Relaxed structures: amorphous SiO2/HfO2 with an oxide layer of 75% Al and 25% Be

Each slab has the added oxide between SiO2 below and HfO2 above. Learned potentials melted, quenched and relaxed it. DFT then relaxed only its middle, for up to 12 steps.

A slab (Al6Be2Hf24O107Si24), relaxed in r2SCAN:
163
Lattice="10.5 0 0 0 10.5 0 0 0 28" pbc="T T F"
O 8.34 2.939 5.022
O 9.342 5.638 5.262
O 2.795 9.296 5.453
O 4.373 0.968 5.611
O 0.444 3.66 5.621
O 0.24 7.899 5.586
Si 9.357 4.074 5.708
O 2.63 5.498 5.727
O 7.881 7.636 5.983
O 5.598 9.187 6.033
Si 9.432 7.019 6.13
O 2.979 3.093 6.227
O 5.832 3.13 6.151
Si 4.148 9.952 6.158
O 5.072 6.774 6.32
Si 1.552 8.604 6.325
Si 7.42 2.819 6.431
Si 1.805 4.212 6.352
Si 4.413 2.364 6.459
Si 6.339 7.835 6.597
Si 3.541 6.37 6.775
O 8.438 3.956 7.107
O 2.469 7.542 7.19
O 0.802 9.751 7.189
O 7.462 1.465 7.364
O 9.897 6.681 7.67
O 1.189 4.68 7.809
O 3.784 10.035 7.75
O 4.423 2.023 8.047
O 3.766 5.393 8.05
O 6.7 7.83 8.175
Si 0.62 0.262 8.428
O 9.77 1.144 8.415
O 1.883 1.278 8.429
Si 3.447 0.871 8.612
Si 0.252 5.694 8.67
Si 8.202 1.289 8.819
Si 3.194 6.138 9.423
O 4.129 7.506 9.376
O 7.86 10.361 9.445
O 1.568 6.394 9.483
Si 5.691 7.875 9.512
O 7.799 2.611 9.587
O 9.824 5.02 9.831
O 0.578 9.976 9.886
O 3.733 0.778 10.201
O 5.701 9.337 10.257
O 6.411 6.837 10.555
O 3.733 5.309 10.673
Si 7.051 10.041 10.788
O 5.718 3.419 10.922
Si 7.155 2.758 11.044
Si 9.412 4.879 11.41
O 7.058 1.095 11.471
Si 0.553 10.254 11.517
Si 3.182 1.392 11.621
O 3.223 3.022 11.594
Si 4.385 4.141 11.565
O 7.821 8.824 11.607
O 1.674 0.887 11.819
O 8.315 3.667 11.762
O 8.663 6.278 11.826
Si 7.392 7.24 11.761
O 9.666 0.474 12.027
O 0.142 4.688 12.398
O 0.793 8.906 12.374
O 4.072 0.974 12.868
O 4.895 4.793 12.929
O 6.611 7.141 13.23
Hf 8.29 0.81 13.385
O 6.427 10.179 13.372
O 6.742 2.319 13.644
Be 0.945 8.149 13.63
Al 5.436 1.061 13.861
Al 0.847 5 13.926
Al 5.84 5.593 14.088
O 1.469 6.667 14.116
Al 6.877 8.706 14.241
Be 7.712 3.12 14.529
O 8.465 9.658 14.46
O 1.994 3.853 14.583
O 7.498 4.808 14.554
O 8.873 2.058 14.905
O 8.54 7.393 15.124
O 10.005 5.072 15.203
O 0.632 8.673 15.188
Si 8.558 5.794 15.348
O 5.641 8.352 15.375
O 1.147 1.412 15.549
O 5.272 0.987 15.559
O 5.085 5.513 15.628
Al 9.462 8.897 15.64
Si 1.975 2.784 15.752
Al 1.515 7.251 15.798
Hf 10.066 1.516 16.814
O 3.275 2.735 16.802
O 2.958 7.215 16.818
O 0.957 3.409 16.953
O 8.272 5.75 16.96
Hf 4.72 8.403 17.045
O 9.203 10.123 16.96
O 0.562 6.583 17.116
O 5.957 3.102 17.236
O 3.486 10.111 17.193
O 8.94 3.125 17.285
Hf 4.955 1.184 17.411
Hf 5.059 4.872 17.463
Hf 10.152 4.843 17.564
O 6.086 9.744 17.733
O 5.74 6.865 17.922
O 1.069 1.271 18.346
Hf 7.466 3.032 18.692
Hf 2.234 3.1 18.685
Hf 7.512 6.484 18.747
Hf 2.025 6.871 18.711
Hf 2.239 10.129 18.739
Hf 7.805 10.184 18.657
O 1.034 8.562 18.787
O 6.457 1.316 18.877
O 3.596 4.74 18.879
O 6.416 4.768 19.027
O 1.095 4.872 19
O 8.944 1.335 19.104
O 8.444 8.287 19.083
O 3.576 1.452 19.159
O 8.931 4.939 19.207
O 3.592 8.298 19.163
O 2.457 3.104 20.805
O 7.709 3.104 20.795
O 2.459 6.603 20.806
O 7.71 6.603 20.795
O 2.457 10.105 20.805
O 7.708 10.105 20.795
O 4.983 3.099 21
O 10.236 3.101 20.995
O 4.984 6.598 20.998
O 10.237 6.601 20.993
O 4.983 10.099 21
O 10.235 10.099 20.996
Hf 9.122 1.35 21.28
Hf 3.87 1.35 21.292
Hf 3.87 4.849 21.291
Hf 9.122 4.85 21.279
Hf 3.872 8.349 21.29
Hf 9.123 8.349 21.279
Hf 1.205 3.099 22.388
Hf 6.459 3.098 22.382
Hf 1.205 6.599 22.387
Hf 6.459 6.598 22.381
Hf 1.205 10.098 22.388
Hf 6.459 10.098 22.382
O 7.751 8.351 22.749
O 0.059 1.349 22.808
O 5.313 1.349 22.813
O 2.5 1.353 22.764
O 7.752 1.352 22.752
O 2.499 4.85 22.763
O 5.312 4.849 22.813
O 0.058 4.851 22.809
O 7.752 4.851 22.75
O 0.058 8.348 22.81
O 5.312 8.348 22.813
O 2.5 8.352 22.761

A slab (Al6Be2Hf24O107Si24), relaxed in r2SCAN:
163
Lattice="10.5 0 0 0 10.5 0 0 0 28" pbc="T T F"
O 6.88 1.986 5.175
O 9.453 3.037 5.164
O 0.9 5.006 5.268
O 8.8 5.603 5.389
O 7.811 8.13 5.41
O 8.746 0.333 5.548
O 3.539 5.602 5.566
O 6.226 5.941 5.668
O 4.389 0.881 5.827
Si 8.409 1.913 5.75
Si 9.922 4.499 5.784
O 1.839 7.519 5.779
O 4.967 3.49 5.873
Si 2.026 5.938 6.032
Si 7.684 6.596 6.011
Si 5.539 1.998 6.097
O 10.185 8.838 6.097
O 2.057 10.131 6.079
Si 4.941 5.082 6.184
Si 8.664 9.329 6.158
Si 1.22 8.806 6.521
Si 3.386 0.126 6.868
O 8.416 2.32 7.322
O 10.035 4.465 7.413
O 5.978 1.661 7.643
O 1.813 5.718 7.633
O 7.998 6.759 7.626
O 3.985 9.291 7.554
O 8.048 9.364 7.678
O 4.933 5.23 7.788
O 3.024 1.074 8.112
O 1.264 8.725 8.143
O 1.68 3.224 8.21
Si 0.859 4.606 8.327
O 5.887 7.891 8.337
Si 7.259 2.281 8.437
Si 7.469 8.053 8.478
O 6.861 3.806 8.87
Si 4.512 8.521 8.855
Si 1.969 1.803 9.021
O 0.695 0.776 9.083
Si 5.524 4.64 9.175
Si 0.892 9.667 9.426
O 3.746 7.309 9.634
O 7.704 1.539 9.806
O 0.442 5.2 9.758
O 4.409 3.696 9.941
O 4.579 9.784 9.935
O 7.722 8.131 10.033
O 10.068 9.132 10.097
O 5.812 5.842 10.249
O 2.834 1.519 10.432
O 2.08 9.546 10.53
Si 3.381 10.498 10.769
Si 4.529 6.62 10.904
Si 8.784 8.849 11.006
O 1.973 3.733 11.173
Si 3.572 3.881 11.324
Si 0.687 4.697 11.263
Si 7.489 1.162 11.398
O 8.205 10.21 11.625
O 5.949 1.16 11.739
O 9.97 3.755 11.664
O 3.721 5.467 11.711
O 4.777 7.784 11.986
O 9.117 7.709 12.079
O 0.857 5.905 12.31
O 3.728 10.48 12.39
O 8.235 2.135 12.489
O 4.014 2.938 12.576
Be 4.824 1.288 12.713
Si 9.053 3.438 12.956
O 8.102 4.738 13.207
Hf 3.738 8.622 13.403
Hf 8.414 6.677 13.542
O 1.918 7.991 13.542
Si 1.074 6.602 13.755
O 7.094 8.12 13.921
O 4.932 1.464 14.309
Al 3.977 2.947 14.338
O 10.015 3.277 14.274
O 10.134 6.807 14.472
O 4.447 7.046 14.605
O 1.971 5.628 14.708
O 4.779 4.38 15.048
O 2.467 2.674 15.267
O 4.353 9.445 15.301
Al 0.649 3.005 15.535
Be 6.229 4.63 15.527
O 7.12 5.966 15.478
Hf 6.108 7.981 15.522
Al 5.808 0.771 15.671
O 7.207 1.834 15.739
Hf 3.463 5.899 15.924
O 6.755 9.829 16.297
O 10.22 1.853 16.625
O 2.192 7.73 16.862
O 4.646 1.072 17.024
O 1.205 3.969 16.963
O 6.716 4.072 16.959
Hf 3.201 9.515 17.041
O 1.987 0.592 17.08
O 4.726 7.167 17.113
Hf 8.259 2.358 17.218
O 7.374 7.743 17.334
Hf 2.739 2.553 17.418
Hf 8.03 5.76 17.351
O 9.789 6.513 17.388
O 3.832 4.423 17.463
Al 8.049 9.54 17.612
O 9.826 9.153 17.72
O 9.147 4.083 18.08
O 8.663 0.69 18.189
Hf 0.677 7.578 18.24
Hf 0.233 0.481 18.27
Hf 5.416 3.916 18.551
Al 0.405 4.207 18.585
Hf 5.734 7.872 18.623
O 4.441 9.559 18.592
Al 5.121 0.885 18.802
O 6.587 2.218 18.852
O 1.238 2.446 18.929
O 6.571 5.828 18.939
O 1.555 9.404 18.933
O 4.045 2.366 19.012
O 1.305 5.759 19.002
O 6.929 9.456 19.038
O 0.243 0.621 20.608
O 5.494 0.624 20.611
O 0.242 4.117 20.603
O 5.493 4.121 20.612
O 0.241 7.62 20.604
O 5.493 7.621 20.61
O 2.774 0.62 20.802
O 8.023 0.626 20.806
O 2.773 4.123 20.799
O 8.022 4.124 20.805
O 2.772 7.621 20.803
O 8.022 7.625 20.811
Hf 1.658 2.371 21.084
Hf 6.908 2.374 21.094
Hf 1.66 5.87 21.085
Hf 6.91 5.873 21.096
Hf 1.66 9.371 21.087
Hf 6.911 9.375 21.093
Hf 4.246 0.621 22.194
Hf 9.497 0.623 22.194
Hf 4.244 4.121 22.194
Hf 9.498 4.121 22.192
Hf 4.246 7.62 22.195
Hf 9.5 7.621 22.195
O 0.296 2.372 22.564
O 3.101 2.373 22.61
O 5.543 2.371 22.571
O 8.352 2.374 22.619
O 0.296 5.869 22.56
O 3.101 5.871 22.616
O 5.544 5.872 22.57
O 8.354 5.872 22.621
O 0.296 9.366 22.563
O 3.102 9.372 22.617
O 5.544 9.371 22.567
O 8.354 9.377 22.621

A slab (Al6Be2Hf24O107Si24), relaxed in r2SCAN:
163
Lattice="10.5 0 0 0 10.5 0 0 0 29" pbc="T T F"
O 8.882 0.385 5.38
O 0.942 1.291 5.473
O 3.593 0.827 5.607
O 0.524 9.231 5.602
O 6.196 0.616 5.692
O 0.556 6.672 5.834
Si 10.387 0.167 5.96
O 2.601 3.229 6.115
Si 7.65 1.052 6.226
Si 2.325 1.642 6.216
O 7.774 2.646 6.173
O 9.667 4.363 6.331
O 2.803 8.039 6.339
O 5.389 7.23 6.522
Si 1.197 8.036 6.455
Si 4.857 0.524 6.59
O 7.023 5.058 6.596
O 4.294 5.002 6.927
Si 0.125 5.529 6.901
Si 8.195 3.984 6.952
Si 5.708 5.776 7.183
Si 4.173 8.086 7.199
Si 2.924 4.26 7.33
O 4.696 9.592 7.292
O 10.269 0.291 7.57
O 1.544 5.079 7.561
O 7.701 0.554 7.777
O 2.305 1.253 7.819
O 4.858 1.587 7.848
O 9.619 6.216 7.994
O 0.794 8.129 8.052
O 8.339 3.732 8.549
O 8.791 8.791 8.474
Si 8.999 10.402 8.48
Si 3.509 1.893 8.726
O 3.242 3.494 8.735
O 3.883 7.493 8.693
Si 9.894 7.629 8.731
O 5.988 5.991 8.771
Si 5.056 6.963 9.712
O 9.37 0.36 9.981
Si 7.599 3.501 10.033
O 3.393 1.355 10.227
O 10.263 7.282 10.247
O 7.354 1.9 10.309
O 6.109 4.054 10.342
O 5.822 8.258 10.339
O 4.566 6.076 10.96
Si 8.256 0.809 11.051
O 8.516 4.007 11.259
O 3.764 3.675 11.422
Si 3.032 2.265 11.528
Si 5.068 4.605 11.471
O 7.423 10.019 11.483
O 1.431 2.596 11.681
O 0.927 5.223 11.735
Si 0.264 6.704 11.655
Si 6.27 8.927 11.741
O 1.357 7.71 12.293
O 8.93 1.49 12.395
O 9.394 6.699 12.499
O 5.071 9.665 12.509
Si 1.046 3.875 12.647
O 6.913 7.766 12.681
O 3.661 1.454 12.764
Al 8.608 3.263 12.816
O 5.622 4.638 12.968
O 0.077 9.793 13.254
Si 4.037 0.026 13.415
Si 8.169 7.105 13.41
O 10.142 3.766 13.493
Si 1.326 8.832 13.463
O 2.693 9.669 13.502
Al 9.635 0.583 13.836
O 2.213 3.806 13.756
O 7.58 3.111 14.279
O 7.777 5.755 14.266
O 8.151 0.126 14.621
Al 6.33 4.597 14.575
O 8.763 7.94 14.684
O 4.678 0.461 14.838
O 1.315 8.026 14.892
O 10.329 1.657 14.979
O 2.898 5.682 15.423
Be 4.124 6.696 15.374
Hf 6.654 1.321 15.475
Hf 3.147 3.711 15.478
O 5.529 6.067 15.502
O 5.331 3.351 15.609
Al 1.263 6.411 15.648
O 10.251 5.547 15.654
O 3.854 8.15 15.734
Hf 9.812 3.266 15.833
Al 8.653 6.312 15.798
Al 8.167 9.239 15.844
O 6.499 9.724 16.034
Be 2.345 8.469 16.244
O 1.312 3.338 16.36
O 8.167 2.016 16.707
O 7.866 5.009 16.796
Hf 4.66 9.752 16.814
O 7.964 7.598 16.889
O 2.498 9.87 16.994
O 1.646 7.235 17.129
O 5.547 1.194 17.261
O 9.078 9.868 17.286
O 3.414 3.162 17.444
Hf 6.055 6.657 17.44
Hf 5.352 3.128 17.947
O 5.287 8.335 18.028
O 9.962 3.455 18.06
O 5.183 5.074 18.151
Hf 1.62 2.976 18.447
Hf 8.732 1.139 18.5
O 0.235 1.129 18.72
Hf 8.587 4.779 18.687
O 9.856 6.346 18.697
Hf 8.77 8.322 18.741
Hf 1.674 10.102 18.838
O 2.815 1.306 19.003
O 7.227 3.08 19.02
O 2.033 4.87 19.035
Hf 1.331 6.83 19.037
O 7.293 6.554 19.112
O 2.752 8.337 19.172
O 0.183 8.693 19.217
O 7.591 10.057 19.238
O 4.815 3.058 20.03
O 4.826 10.11 20.279
O 4.77 6.576 20.374
O 8.344 1.454 20.682
O 8.279 4.776 20.728
Hf 3.796 1.318 20.843
Hf 3.724 4.858 20.791
O 8.271 8.227 20.761
O 2.4 3.078 20.852
O 2.345 6.547 20.889
Hf 3.887 8.352 20.857
O 2.349 10.153 20.87
Hf 6.759 3.086 21.119
Hf 6.758 6.589 21.119
Hf 6.759 10.086 21.122
O 5.869 1.336 21.744
O 5.87 4.837 21.737
O 5.868 8.336 21.746
O 10.344 3.077 21.776
O 10.343 6.582 21.778
O 10.342 10.08 21.787
Hf 9.28 1.334 22.492
Hf 9.282 4.835 22.479
Hf 9.281 8.335 22.488
O 2.921 1.333 22.665
Hf 1.594 3.082 22.712
O 2.923 4.836 22.664
Hf 1.595 6.583 22.714
O 2.925 8.335 22.675
Hf 1.595 10.08 22.717
O 8.066 3.084 22.838
O 8.064 6.579 22.834
O 8.064 10.081 22.845
O 0.555 1.335 23.561
O 0.555 4.83 23.552
O 0.554 8.329 23.559

A slab (Al6Be2Hf24O107Si24), relaxed in r2SCAN:
163
Lattice="10.5 0 0 0 10.5 0 0 0 28" pbc="T T F"
O 8.595 2.858 5.083
O 10.207 0.818 5.348
O 0.786 3.398 5.259
O 5.875 2.416 5.404
O 2.65 5.409 5.422
O 3.262 2.797 5.558
O 3.583 8.041 5.631
O 1.741 9.798 5.623
Si 10.053 2.413 5.685
O 4.184 0.282 5.843
Si 7.246 3.088 5.984
Si 2.167 3.931 5.963
O 9.866 8.601 6.042
Si 4.482 1.883 6.089
O 5.073 6.066 6.195
Si 3.532 6.531 6.235
O 7.477 7.368 6.233
Si 3.209 9.513 6.219
Si 0.245 10.005 6.158
O 7.181 4.684 6.267
Si 6.567 6.095 6.77
Si 8.673 8.107 7.066
O 10.048 2.59 7.295
O 7.49 2.323 7.394
O 2.063 4.099 7.597
O 4.572 2.184 7.678
O 0.291 10.341 7.748
O 2.935 6.519 7.756
O 3.147 9.309 7.821
O 8.343 9.506 7.86
Si 8.811 2.454 8.316
O 8.938 7.068 8.335
O 6.499 6.269 8.391
Si 2.335 5.307 8.668
O 8.616 4.158 8.777
Si 9.527 10.202 8.758
Si 8.06 5.731 8.954
Si 4.734 1.879 9.229
O 9.04 1.201 9.274
O 4.724 0.3 9.405
Si 3.628 9.598 9.357
O 3.751 4.967 9.471
O 5.873 2.999 9.6
O 1.273 5.634 9.827
O 4.496 8.468 10.145
O 9.682 9.382 10.126
O 3.676 2.562 10.316
Si 4.638 3.918 10.284
O 2.321 9.904 10.272
O 7.842 5.828 10.549
O 7.091 9.148 10.483
Si 5.747 8.546 11.178
Si 8.511 9.262 11.264
Si 1.31 6.107 11.432
O 1.422 7.731 11.398
O 5.483 4.587 11.461
Si 6.651 5.651 11.639
O 5.895 7.045 11.715
Si 1.809 9.251 11.677
O 10.411 5.725 12.122
O 8.71 8.023 12.225
O 8.607 0.091 12.272
O 2.565 5.511 12.267
O 0.601 10.102 12.338
O 5.655 9.418 12.551
O 2.953 9.351 12.803
O 7.582 5.271 12.947
Al 9.048 6.467 12.851
Si 9.876 0.073 13.261
O 4.741 3.868 13.806
O 4.057 0.993 14.021
O 10.437 1.439 14.072
Be 10.456 3.05 14.082
O 1.106 4.011 14.097
Hf 2.969 4.806 14.113
Si 5.943 9.018 14.095
Si 3.376 10.063 14.186
O 6.55 7.509 14.303
Al 7.537 4.186 14.483
O 9.264 3.908 14.566
O 9.318 6.854 14.576
O 9.788 9.713 14.696
O 7.145 9.821 14.814
O 4.509 9.102 14.867
Hf 4.869 2.462 15.089
O 6.989 2.606 15.095
O 2.108 10.09 15.227
O 4.276 6.004 15.448
O 1.811 6.131 15.392
Al 0.508 0.297 15.464
Hf 10.472 5.365 15.463
O 3.03 3.239 15.607
Al 5.928 6.481 15.622
Hf 8.215 8.332 15.622
O 7.084 5.247 15.733
Al 3.021 6.323 16.652
O 6.383 7.774 16.808
O 5.389 3.306 16.95
O 0.637 4.024 16.879
O 0.921 8.42 16.925
O 0.781 1.004 17.029
O 3.418 1.011 17.092
O 6.362 0.725 17.208
Hf 7.349 2.533 17.24
O 9.671 6.26 17.226
Hf 2.275 2.8 17.394
O 3.481 7.822 17.431
O 8.655 9 17.474
Hf 2.396 9.688 17.479
O 3.131 4.941 17.772
Be 7.608 10.32 17.995
O 8.687 1.05 18.128
O 8.474 3.901 18.086
Hf 10.26 7.91 18.358
Hf 5.258 8.092 18.487
Hf 4.869 1.023 18.579
Hf 4.851 4.325 18.623
Hf 10.198 4.585 18.555
Al 10.367 1.019 18.733
O 3.893 9.744 18.849
O 0.724 2.656 19.022
O 3.596 2.697 18.953
O 5.742 6.173 18.977
O 0.849 9.882 19.01
O 6.246 2.677 19.1
O 0.792 6.285 19.121
O 6.483 9.678 19.062
O 4.978 0.972 20.705
O 10.228 0.977 20.699
O 4.974 4.475 20.703
O 10.223 4.477 20.7
O 4.977 7.975 20.706
O 10.226 7.969 20.703
O 2.254 0.97 20.901
O 7.506 0.972 20.892
O 2.252 4.472 20.905
O 7.502 4.471 20.893
O 2.254 7.965 20.904
O 7.503 7.972 20.894
Hf 1.139 2.721 21.187
Hf 6.388 2.721 21.184
Hf 1.137 6.218 21.193
Hf 6.387 6.221 21.183
Hf 1.141 9.719 21.186
Hf 6.387 9.722 21.187
Hf 3.725 0.969 22.291
Hf 8.975 0.972 22.282
Hf 3.726 4.469 22.291
Hf 8.972 4.471 22.284
Hf 3.725 7.968 22.293
Hf 8.973 7.97 22.285
O 2.576 2.72 22.717
O 5.018 2.72 22.657
O 7.825 2.721 22.71
O 10.266 2.723 22.655
O 2.578 6.218 22.723
O 5.021 6.221 22.659
O 7.825 6.222 22.708
O 10.267 6.22 22.664
O 2.576 9.717 22.716
O 5.019 9.723 22.662
O 7.826 9.722 22.711
O 10.267 9.724 22.653

A slab (Al6Be2Hf24O107Si24), relaxed in r2SCAN:
163
Lattice="10.5 0 0 0 10.5 0 0 0 28" pbc="T T F"
O 2.804 2.815 5.131
O 8.186 3.61 5.113
O 4.209 0.537 5.342
O 5.684 2.677 5.279
O 9.304 6.249 5.369
O 7.726 0.898 5.496
O 0.268 4.088 5.452
O 0.856 7.983 5.554
Si 4.201 2.12 5.704
Si 7.235 2.443 5.787
Si 9.264 4.665 5.786
O 8.827 8.846 5.795
O 6.186 9.282 5.775
O 3.549 8.567 5.862
Si 1.425 3.113 6.023
Si 9.853 7.605 6.105
Si 4.667 9.713 6.163
Si 7.643 9.903 6.188
O 0.707 1.694 6.417
Si 2.077 8.446 6.537
O 1.689 9.894 7.142
O 4.124 2.274 7.31
O 8.797 4.752 7.34
O 7.365 2.613 7.409
O 1.978 3.761 7.408
Si 0.971 0.713 7.7
O 10.065 7.369 7.732
O 2.145 7.383 7.77
O 4.688 10.034 7.751
O 7.71 10.076 7.799
Si 2.926 2.761 8.277
Si 7.881 3.848 8.327
O 10.11 0.345 8.462
O 1.993 1.491 8.707
Si 0.854 7.152 8.735
Si 8.691 10.35 9.04
O 6.583 4.436 9.078
Si 4.783 9.886 9.329
O 8.965 3.499 9.534
O 3.485 3.604 9.499
O 5.944 8.812 9.621
O 1.035 5.888 9.766
O 0.798 8.376 9.774
O 8.644 8.923 9.837
O 7.348 6.652 9.939
O 5.14 0.807 10.014
O 8.042 0.841 10.149
O 3.439 9.421 10.131
Si 7.253 8.194 10.281
Si 6.648 5.286 10.474
Si 2.98 3.365 11.011
O 1.579 2.658 11.055
Si 9.071 3.843 11.127
O 5.276 5.412 11.229
Al 0.448 9.13 11.229
O 0.097 0.311 11.427
Si 1.137 5.609 11.386
O 7.724 4.639 11.502
Si 5.011 1.211 11.58
O 2.692 4.91 11.63
Si 8.003 1.218 11.718
O 4.181 2.558 11.685
O 10.353 4.667 11.662
Si 3.448 9.152 11.743
Be 0.904 1.552 11.778
O 7.112 8.385 11.892
O 9.014 2.452 11.991
O 4.038 7.721 12.031
O 6.482 1.541 12.13
Al 4.122 6.035 12.321
O 1.919 9.177 12.38
O 4.305 10.435 12.402
O 1.282 6.72 12.521
O 9.783 8.56 12.45
O 8.364 0.054 12.846
Si 8.255 8.852 12.898
O 1.127 1.482 13.324
Hf 10.36 0.013 13.758
Al 1.634 7.871 13.852
O 3.528 3.007 14.01
O 4.197 5.8 14.058
O 8.088 8.489 14.402
Al 2.229 2.116 14.518
O 3.236 8.29 14.694
O 0.552 8.942 14.783
Al 4.249 4.221 14.933
O 9.76 0.754 15.418
O 1.395 6.683 15.39
O 2.441 0.674 15.526
O 5.814 3.752 15.512
Al 3.312 6.623 15.488
Hf 4.2 10.064 15.459
O 5.513 1.047 15.589
O 1.185 2.977 15.652
Be 7.536 8.762 15.767
O 5.969 8.837 15.945
O 2.96 4.888 16.013
Si 5.712 2.434 16.43
Hf 0.994 4.759 16.585
Hf 0.26 8.076 16.686
Hf 0.555 1.356 16.802
O 8.694 8.796 16.901
O 9.872 6.148 17.071
O 4.117 6.847 17.069
O 4.304 2.621 17.235
O 3.842 9.66 17.324
O 9.97 2.994 17.395
O 6.963 2.405 17.511
O 0.798 9.849 17.602
Hf 5.495 8.215 17.806
O 6.826 6.764 18.144
O 1.565 7.368 18.069
O 1.806 4.513 18.356
O 1.751 1.476 18.47
O 6.577 9.701 18.612
Hf 8.486 2.781 18.659
Hf 8.612 6.365 18.665
Hf 8.441 9.725 18.745
Hf 3.228 2.882 18.807
Hf 3.062 6.277 18.759
Hf 2.643 10.122 18.825
O 9.268 1.012 19.173
O 4.189 4.617 19.349
O 9.072 4.565 19.329
O 4.056 8.068 19.348
O 9.437 8.06 19.33
O 4.01 1.008 19.385
O 2.914 2.805 20.948
O 2.919 6.311 20.948
O 8.165 2.813 20.952
O 8.167 6.309 20.953
O 2.917 9.816 20.952
O 8.168 9.809 20.952
O 0.192 2.81 21.148
O 5.442 2.808 21.145
O 0.195 6.309 21.142
O 5.445 6.311 21.149
O 0.194 9.809 21.15
O 5.447 9.81 21.143
Hf 4.328 1.058 21.436
Hf 9.58 1.059 21.436
Hf 4.332 4.559 21.431
Hf 9.579 4.56 21.436
Hf 4.333 8.061 21.433
Hf 9.581 8.058 21.436
Hf 1.666 2.808 22.535
Hf 6.913 2.808 22.536
Hf 1.667 6.308 22.531
Hf 6.917 6.309 22.539
Hf 1.667 9.809 22.537
Hf 6.916 9.809 22.536
O 2.959 1.061 22.911
O 8.208 1.062 22.907
O 2.961 4.558 22.902
O 8.21 4.561 22.911
O 2.961 8.061 22.903
O 8.211 8.059 22.909
O 0.518 1.06 22.963
O 5.767 1.059 22.962
O 0.52 4.562 22.961
O 5.768 4.559 22.96
O 0.52 8.056 22.962
O 5.769 8.063 22.964

A slab (Al6Be2Hf24O107Si24), relaxed in r2SCAN:
163
Lattice="10.5 0 0 0 10.5 0 0 0 28" pbc="T T F"
O 7.322 1.73 5.101
O 6.641 9.567 5.181
O 9.236 10.458 5.21
O 0.609 8.67 5.326
O 7.77 4.581 5.419
O 7.495 7.1 5.367
O 1.306 0.767 5.569
O 10.034 6.24 5.632
Si 7.697 0.242 5.653
O 2.22 6.694 5.826
O 4.83 7.526 5.769
Si 6.352 8.117 5.913
Si 0.179 10.134 5.864
O 3.028 2.708 6.04
Si 7.357 3.101 6.008
Si 8.454 5.959 6.009
O 4.219 4.967 6.129
Si 0.727 7.261 6.127
Si 3.73 6.478 6.393
O 5.844 3.1 6.625
Si 1.938 1.7 6.742
Si 4.263 3.494 6.796
O 8.655 2.882 6.936
O 7.672 0.173 7.287
O 0.671 2.4 7.542
O 6.643 8.289 7.496
O 0.143 10.117 7.495
O 8.443 6.073 7.642
O 0.541 7.594 7.727
O 2.887 0.908 7.828
O 3.634 6.554 7.991
Si 9.725 2.888 8.124
Si 7.491 9.409 8.296
O 3.903 3.24 8.388
Si 0.024 8.908 8.575
O 10.012 4.357 8.758
O 8.908 8.777 8.767
Si 3.551 1.73 9.044
Si 8.739 5.297 9.082
O 3.092 8.946 9.195
O 9.189 2.043 9.43
Si 3.694 7.432 9.391
O 6.777 10.025 9.547
O 4.997 1.33 9.558
O 7.736 4.158 9.796
O 0.691 9.463 9.902
O 5.153 7.735 10.091
O 2.562 1.04 10.193
Si 2.222 9.922 10.203
O 9.008 6.353 10.263
Si 6.087 0.627 10.465
O 2.877 6.541 10.48
Si 8.274 2.785 10.579
O 7.05 1.787 11.002
O 7.486 8.235 11.232
Si 5.898 8.513 11.329
Si 8.318 6.899 11.627
O 5.531 10.092 11.594
O 2.43 9.398 11.673
O 9.007 2.985 12.025
Si 2.995 6.019 12.012
O 7.191 5.805 12.187
O 4.505 5.397 12.284
O 1.892 4.949 12.436
O 5.497 7.757 12.722
O 9.375 7.225 12.755
Si 5.783 6.166 12.898
O 2.792 7.246 13.078
Si 2.499 8.84 13.157
O 3.761 9.643 13.747
O 1.782 1.563 14.045
Hf 9.175 2.757 13.988
O 1.18 9.167 14.035
Al 1.41 4.986 14.095
O 5.921 5.959 14.531
Al 9.563 7.23 14.463
O 4.726 1.946 14.599
Be 6.246 2.043 14.593
O 0.063 3.928 14.557
O 6.786 0.545 14.672
O 7.275 3.284 14.687
O 9.562 0.967 14.807
Al 3.057 2.478 14.787
O 0.57 6.345 14.876
O 2.797 4.229 15.029
O 8.607 5.855 15.209
Hf 4.854 10.23 15.188
Hf 1.279 0.161 15.326
O 8.921 8.699 15.321
Be 5.17 7.053 15.449
Al 8.261 10.384 15.389
Al 7.146 4.943 15.492
O 5.492 8.487 15.894
Al 10.152 5.249 16.154
O 3.914 6.598 16.188
O 2.947 9.589 16.208
O 2.705 1.652 16.352
O 9.248 3.842 16.846
Hf 3.161 4.932 16.999
O 0.12 10.148 17.023
O 4.966 0.551 17.145
O 1.222 5.013 17.131
O 6.372 5.093 17.074
O 7.758 10.254 17.131
O 9.95 6.832 17.258
Hf 3.589 8.21 17.532
Hf 9.109 8.634 17.49
O 4.18 3.178 17.633
Si 3.711 1.56 17.701
O 2.87 6.361 18.417
O 7.502 2.095 18.502
O 7.463 8.105 18.509
O 1.95 8.602 18.553
Hf 6.314 10.391 18.613
O 2.626 0.975 18.73
Hf 9.224 3.293 18.687
Hf 0.889 6.625 18.741
Hf 6.001 3.361 18.782
Hf 6.701 6.281 18.849
Hf 0.982 10.419 18.845
O 4.957 8.817 18.931
O 10.191 1.536 19.235
O 7.698 4.672 19.228
O 5.068 1.523 19.264
O 10.278 5.012 19.333
O 5.056 5.159 19.291
O 10.119 8.62 19.258
O 0.953 3.287 20.907
O 6.201 3.292 20.9
O 0.955 6.793 20.906
O 6.203 6.788 20.898
O 0.954 10.289 20.91
O 6.204 10.289 20.9
O 3.672 3.29 21.092
O 8.927 3.291 21.1
O 3.677 6.79 21.1
O 8.925 6.793 21.095
O 3.676 10.293 21.093
O 8.929 10.29 21.1
Hf 4.792 1.542 21.379
Hf 10.044 1.541 21.392
Hf 4.789 5.039 21.382
Hf 10.04 5.043 21.385
Hf 4.792 8.542 21.38
Hf 10.044 8.54 21.391
Hf 2.206 3.288 22.49
Hf 7.453 3.29 22.486
Hf 2.206 6.79 22.491
Hf 7.453 6.79 22.485
Hf 2.211 10.289 22.491
Hf 7.456 10.289 22.486
O 0.911 1.541 22.868
O 3.355 1.54 22.909
O 6.16 1.543 22.853
O 8.601 1.54 22.913
O 0.908 5.044 22.858
O 3.35 5.036 22.91
O 6.156 5.041 22.857
O 8.598 5.043 22.909
O 0.914 8.539 22.865
O 3.356 8.543 22.909
O 6.16 8.541 22.854
O 8.602 8.538 22.913
